Relaxed crystal structures

CsNO2 (P3121), relaxed in r2SCAN:
{"group": "P3_121", "cell": {"a": 5.935, "c": 7.893}, "sites": [["Cs", "3a", 0.303, 0, "1/3"], ["N", "3b", 0.3156, 0, "5/6"], ["O", "6c", 0.1087, 0.4835, 0.0524]]}
